Relaxed structures from a DFT study of the reaction Ni(CH2CHCH2)(Cp)* → Ni(CH2CHCH)(Cp)* + H* on Al/Ni-terminated NiAl(110) precovered with 2.1 CH2CHCH2 per nm²

They can include metastable forms and reference structures, such as a clean host or a free molecule. Learned potentials proposed many of the starting structures, and made any amorphous part.

A slab (Al32C6H10Ni32), relaxed in rev-vdW-DF2 with the first 32 atoms held:
80
Lattice="9.9787 0 0 -3.3262 9.408 0 0 0 25" pbc="T T F"
Ni 0 0 6
Al 2.495 0 6
Ni 4.989 0 6
Al 7.484 0 6
Al -0.832 2.352 6
Ni 1.663 2.352 6
Al 4.158 2.352 6
Ni 6.652 2.352 6
Ni -1.663 4.704 6
Al 0.832 4.704 6
Ni 3.326 4.704 6
Al 5.821 4.704 6
Al -2.495 7.056 6
Ni 0 7.056 6
Al 2.495 7.056 6
Ni 4.989 7.056 6
Al 0.832 1.176 8.037
Ni 3.326 1.176 8.037
Al 5.821 1.176 8.037
Ni 8.316 1.176 8.037
Ni 0 3.528 8.037
Al 2.495 3.528 8.037
Ni 4.989 3.528 8.037
Al 7.484 3.528 8.037
Al -0.832 5.88 8.037
Ni 1.663 5.88 8.037
Al 4.158 5.88 8.037
Ni 6.653 5.88 8.037
Ni -1.663 8.232 8.037
Al 0.832 8.232 8.037
Ni 3.326 8.232 8.037
Al 5.821 8.232 8.037
Ni 4.995 0.008 10.044
Al -0.83 2.352 10.029
Ni 1.661 2.354 10.033
Al 4.153 2.355 10.029
Ni 6.651 2.354 10.035
Ni 3.302 4.712 10.046
Ni 8.306 4.699 10.043
Ni -0.003 7.057 10.028
Ni -3.307 9.403 10.046
Al 0.846 4.713 10.074
Al 5.842 4.719 10.089
Al 7.479 7.044 10.104
Al 2.494 7.07 10.104
Ni 4.987 7.057 10.083
Al -0.851 9.403 10.073
Al 4.132 9.396 10.088
Ni 3.345 1.214 11.971
Ni 8.345 1.219 11.969
Ni -0.026 3.496 11.972
Ni 4.954 3.49 11.97
Al -0.778 5.832 12.026
Al 4.174 5.821 12.028
Al 0.767 8.285 12.025
Al 5.794 8.296 12.029
Al 0.845 1.197 12.147
Al 5.829 1.191 12.14
Al 2.474 3.512 12.148
Al 7.469 3.519 12.14
Ni 1.662 5.924 12.162
Ni -1.672 8.195 12.162
Ni 6.639 5.907 12.255
Ni 3.326 8.212 12.253
C 1.822 6.316 14.166
C 6.892 7.04 14.196
C 3.06 7.09 14.198
C -1.851 7.817 14.166
C 6.817 5.631 14.307
C 3.139 8.499 14.304
H 3.977 6.516 14.406
H 5.973 7.61 14.399
H 7.723 5.095 14.61
H 1.892 5.335 14.648
H 0.962 6.875 14.561
H -0.991 7.263 14.568
H -1.928 8.8 14.645
H 2.233 9.038 14.603
H 5.894 5.177 14.673
H 4.062 8.951 14.672
